Relaxed crystal structures

Ge2Sb2Se5 (P-3m1), relaxed in r2SCANh:
{"group": "P-3m1", "cell": {"a": 4.008, "c": 16.479}, "sites": [["Ge", "2d", "1/3", "2/3", 0.0985], ["Sb", "2c", 0, 0, 0.3111], ["Se", "1a", 0, 0, 0], ["Se", "2d", "1/3", "2/3", 0.4042], ["Se", "2d", "1/3", "2/3", 0.8052]]}
